Relaxed point defects in Ca3Mg9Al8Si12O48 (C2)

Each is one defect in a periodic cell, named by the atoms that it adds and removes. Nearby atoms may have rearranged, and its site needn't be the most stable one. Unless it was free, the lattice is the bulk crystal's, which may come from another functional.

One interstitial O atom (Al8Ca3Mg9O49Si12), relaxed in r2SCAN with the lattice free:
81
Lattice="0.0737 -5.8121 8.1875 0.124 5.7682 8.1558 -8.2728 5.7545 -0.0101" pbc="T T T"
Ca -8.255 5.745 0.004
O -6.763 5.44 1.932
O -1.322 0.294 1.981
O -6.049 3.185 2.685
O -2.062 2.603 2.782
Si -7.187 4.315 3.046
Si -0.947 1.446 3.086
Si -4.079 0.008 4.116
Mg -4.204 2.855 4.078
Si -4.081 5.763 4.086
O -0.969 0.846 4.604
O -7.145 4.881 4.588
Mg -0.957 -1.406 4.99
Mg -7.139 7.127 5.055
O -3.565 1.158 5.178
O -4.48 4.648 5.222
O -6.09 2.545 5.324
O -2.052 3.219 5.532
Al -1.929 1.428 6.113
Al -6.105 4.319 6.093
O -6.232 6.097 6.73
O -1.592 -0.422 6.765
O -3.997 -0.488 6.967
O -0.302 1.727 6.95
O -7.661 3.917 7.021
O -3.553 6.692 6.995
Si -5.096 7.239 7.079
Si -2.725 -1.504 7.182
Ca -5.122 1.445 7.15
Mg -2.923 4.191 7.215
O -5.21 -1.048 7.502
O -5.046 3.778 7.624
O -7.162 9.566 7.605
O -1.093 -3.833 7.737
O -2.865 1.966 7.701
Si 0.012 2.786 8.148
Mg -8.054 5.733 8.083
Si -8.13 2.891 8.191
O -6.943 1.867 8.639
O -1.186 3.825 8.577
O -5.194 7.763 8.622
O -2.934 -2.006 8.713
Si -2.954 1.423 9.247
Si -5.033 4.303 9.187
O -3.477 4.829 9.244
Ca -2.992 7.208 9.183
O -7.807 7.52 9.339
O -0.265 -1.805 9.394
Mg -4.93 -1.381 9.449
O -4.489 0.875 9.368
O -6.203 5.412 9.482
O -1.832 0.286 9.578
Al -1.932 4.283 10.239
Al -6.11 7.184 10.151
Al -1.92 -1.457 10.259
Al -6.053 1.431 10.271
O -2.588 2.531 10.407
O -5.401 3.219 10.377
O -3.626 -1.128 11.072
O -4.448 6.804 11.077
Mg -0.909 1.369 11.204
O -7.6 1.937 11.208
O -0.336 3.785 11.159
Mg -7.171 4.311 11.153
O -7.09 6.585 11.647
O -0.984 -0.848 11.759
O -5.222 0.999 11.917
O -2.764 4.708 11.878
Mg -4 2.877 12.355
O -2.816 1.013 12.629
O -5.117 4.729 12.754
O -0.401 2.006 13.225
O -7.625 3.73 13.192
Si -7.13 7.189 13.173
Si -0.896 -1.455 13.281
O -5.375 2.532 14.098
O -2.547 3.172 14.144
Al -1.905 1.413 14.247
Al -6.199 4.236 14.239
O -6.841 6.053 14.293
O -1.269 -0.337 14.426

One interstitial F atom (Al8Ca3FMg9O48Si12, charge -1), loosely relaxed in r2SCAN:
81
Lattice="0.0954 -5.7775 8.1626 0.0954 5.7775 8.1626 -8.1849 -5.7775 0.0078" pbc="T T T"
O -1.33 0.321 2.004
Al -6.103 -4.294 2.115
Al -2 -1.446 2.096
O -6.907 -5.963 2.183
O -5.392 -2.535 2.214
O -2.625 -3.179 2.268
Si -7.16 -7.202 3.144
O -7.625 -3.647 3.053
O -0.499 -2.018 3.088
Si -0.945 1.482 3.096
O -2.9 -1.039 3.712
O -5.282 -4.72 3.786
Si -4.067 -5.774 4.091
Mg -4.05 -2.881 4.069
O -2.85 -4.736 4.431
O -5.326 -1.014 4.352
O -0.965 0.879 4.611
O -7.101 -6.686 4.691
Mg -7.108 -4.327 5.112
O -0.478 -3.777 5.105
O -7.637 -2.045 5.104
Mg -0.931 -1.469 5.133
O -4.431 -6.87 5.261
O -5.363 -3.214 5.883
O -2.568 -2.602 5.949
Al -6.07 -7.206 6.134
Al -1.979 -4.344 6.079
Al -6.081 -1.469 6.063
Al -1.962 1.416 6.118
O -4.411 -0.934 6.71
O -6.209 -5.423 6.773
O -1.802 -0.357 6.761
O -7.693 -7.571 6.998
O -3.542 -4.893 7.005
O -0.348 1.71 6.961
Si -5.067 -4.296 7.078
Si -2.962 -1.468 7.063
Ca -5.029 1.4 7.176
O -5.029 -7.732 7.63
O -6.976 -2.071 7.576
O -1.102 -3.857 7.74
O -2.851 2.007 7.714
Mg 0.055 -0.007 8.145
Si 0.043 2.788 8.124
Si 0.085 -2.825 8.185
Ca -8.021 -0.035 8.192
F -5.874 -0.236 8.282
O -5.138 -3.726 8.618
O -1.116 3.846 8.597
O -6.882 -9.551 8.659
O -2.992 -1.904 8.659
Si -4.985 -7.224 9.195
O -3.428 -6.696 9.223
Ca -2.971 -4.313 9.178
O -7.725 -4.009 9.341
O -0.334 -1.749 9.342
Mg -4.916 -1.444 9.346
Si -2.893 1.5 9.273
O -6.132 -6.105 9.525
O -4.385 0.98 9.489
O -1.77 0.356 9.583
Al -6.066 -4.314 10.156
Al -1.921 -1.391 10.235
O -5.933 -2.516 10.817
O -1.993 -3.152 10.95
O -4.414 -4.655 11.068
O -3.594 -1.092 11.068
Mg -0.887 1.452 11.23
Mg -7.008 -7.198 11.251
O -7.034 -4.864 11.644
O -0.937 -0.838 11.75
Si -3.994 -5.752 12.234
Mg -3.943 -2.89 12.286
Si -7.033 -4.328 13.188
Si -0.877 -1.448 13.27
O -3.503 -4.66 13.371
O -5.899 -3.192 13.522
O -2.013 -2.572 13.661
O -6.735 -5.502 14.248
O -1.275 -0.334 14.415
Mg -2.879 -1.479 15.316

One interstitial F atom (Al8Ca3FMg9O48Si12, charge +1), loosely relaxed in r2SCAN:
81
Lattice="0.0954 -5.7775 8.1626 0.0954 5.7775 8.1626 -8.1849 -5.7775 0.0078" pbc="T T T"
O -1.285 0.329 1.991
Al -6.088 -4.313 2.106
Al -1.98 -1.449 2.075
O -2.668 -3.192 2.243
O -5.404 -2.531 2.204
O -7.627 -3.692 3.052
O -0.461 -1.95 3.11
O -5.219 -4.683 3.712
O -2.869 -1.014 3.695
Mg -4.08 -2.875 4.043
Si -4.048 -5.755 4.094
F -7.303 -6.002 4.31
O -2.84 -4.702 4.436
O -5.252 -1.013 4.455
O -1.11 0.946 4.625
O -6.65 -7.861 4.799
Mg -1.199 -1.264 4.986
O -0.5 -3.849 5.058
O -7.651 -1.991 5.134
Mg -7.193 -4.096 5.152
O -4.441 -6.806 5.302
O -5.382 -3.149 5.878
O -2.654 -2.509 5.962
Al -2.002 -4.292 6.069
Al -6.072 -1.447 6.077
Al -1.994 1.489 6.145
Al -5.992 -7.003 6.312
O -6.238 -5.311 6.702
O -1.873 -0.291 6.795
O -0.317 1.841 6.922
O -7.632 -7.478 7.039
O -3.538 -4.859 6.978
Si -5.045 -4.243 7.045
Si -3.011 -1.423 7.147
O -4.567 -0.898 7.104
O -5.007 -7.739 7.63
O -1.089 -3.792 7.693
O -6.885 -1.904 7.717
O -2.859 2.069 7.706
Ca -8.078 -11.527 8.189
Si -8.075 -8.566 8.18
Si -8.086 -2.924 8.152
Mg -0.045 0.042 8.171
O -6.872 -9.589 8.619
O -5.134 -3.724 8.577
O -1.085 3.88 8.603
O -2.957 -1.935 8.702
Mg -5.052 -1.499 9.149
Si -4.958 -7.215 9.205
O -3.403 -6.695 9.209
Ca -2.97 -4.306 9.161
Si -2.937 1.49 9.238
O -7.727 -4.013 9.313
O -4.457 0.914 9.313
O -0.304 -1.755 9.379
O -6.109 -6.102 9.455
O -1.804 0.351 9.552
Al -6.053 -4.352 10.109
O -6.59 -0.329 10.1
Al -1.951 -1.397 10.224
O -5.922 -2.6 10.674
O -2.014 -3.15 10.948
O -4.398 -4.686 11.044
Mg -7.101 -7.22 11.144
O -3.586 -1.08 11.095
Si -6.975 -1.48 11.246
Mg -0.98 1.39 11.221
Si -0.875 -4.289 11.26
O -7.075 -5.036 11.58
O -0.977 -0.842 11.747
Si -3.98 -5.734 12.228
Mg -3.755 -2.875 12.2
Si -7.137 -4.513 13.102
O -5.89 -3.342 13.224
Si -0.915 -1.417 13.27
O -3.563 -4.662 13.411
O -2.065 -2.529 13.642
O -6.683 -5.471 14.312
O -1.266 -0.308 14.431
Ca -4.939 -4.313 15.322
Mg -2.838 -1.47 15.34

One interstitial F atom (Al8Ca3FMg9O48Si12, atomic moments summing to 0.9 μB), loosely relaxed in r2SCAN:
81
Lattice="0.0954 -5.7775 8.1626 0.0954 5.7775 8.1626 -8.1849 -5.7775 0.0078" pbc="T T T"
O -1.317 0.315 1.997
O -6.885 -5.964 2.146
Al -6.085 -4.261 2.12
Al -2.007 -1.447 2.09
O -5.41 -2.513 2.214
O -2.636 -3.182 2.267
Si -7.163 -7.213 3.14
O -7.616 -3.697 3.052
O -0.498 -2.012 3.079
Si -0.952 1.47 3.099
O -2.895 -1.034 3.703
O -5.272 -4.719 3.773
Si -4.061 -5.77 4.097
Mg -4.042 -2.883 4.059
O -2.846 -4.729 4.432
O -5.302 -1.016 4.379
O -0.98 0.873 4.615
O -7.097 -6.659 4.669
Mg -7.118 -4.333 5.116
O -0.482 -3.768 5.109
O -7.647 -2.05 5.062
Mg -0.937 -1.459 5.131
O -3.609 1.102 5.225
O -4.43 -6.861 5.267
O -5.372 -3.212 5.878
O -2.602 -2.59 5.949
Al -6.119 -1.489 6.023
Al -6.068 -7.196 6.133
Al -1.987 -4.344 6.076
Al -1.969 1.418 6.12
O -6.214 -5.417 6.777
O -4.45 -0.937 6.758
O -1.822 -0.353 6.763
O -7.698 -7.565 6.991
O -3.546 -4.886 7.004
O -0.357 1.703 6.963
Si -5.071 -4.287 7.08
Si -2.954 -1.471 7.081
Ca -5.044 1.416 7.189
O -7.024 -2.061 7.524
O -5.039 -7.73 7.632
O -1.105 -3.85 7.731
O -2.861 2.008 7.709
Si 0.023 2.786 8.122
Si 0.094 -2.83 8.177
Ca -8.039 -0.037 8.161
Mg 0.093 -0.003 8.151
F -5.82 -0.36 8.344
O -6.879 -9.583 8.646
O -5.141 -3.698 8.617
O -1.125 3.85 8.598
O -2.978 -1.905 8.666
Si -4.988 -7.208 9.189
O -3.431 -6.688 9.221
Ca -2.97 -4.325 9.174
O -7.721 -3.99 9.345
Si -2.89 1.5 9.266
O -0.306 -1.762 9.354
Mg -4.823 -1.506 9.443
O -6.135 -6.087 9.517
O -4.392 0.979 9.476
O -1.768 0.353 9.573
Al -6.064 -4.309 10.159
Al -1.898 -1.391 10.239
O -5.934 -2.513 10.824
O -1.986 -3.154 10.948
O -4.408 -4.645 11.07
O -3.58 -1.094 11.077
Mg -7.023 -7.167 11.229
Mg -0.894 1.442 11.237
O -7.027 -4.871 11.655
O -0.942 -0.822 11.743
Si -3.984 -5.744 12.225
Mg -3.9 -2.887 12.319
Si -7.034 -4.324 13.197
Si -0.889 -1.446 13.257
O -5.906 -3.183 13.529
O -2.026 -2.57 13.648
O -6.722 -5.501 14.266
O -1.275 -0.336 14.409
Mg -2.89 -1.472 15.313
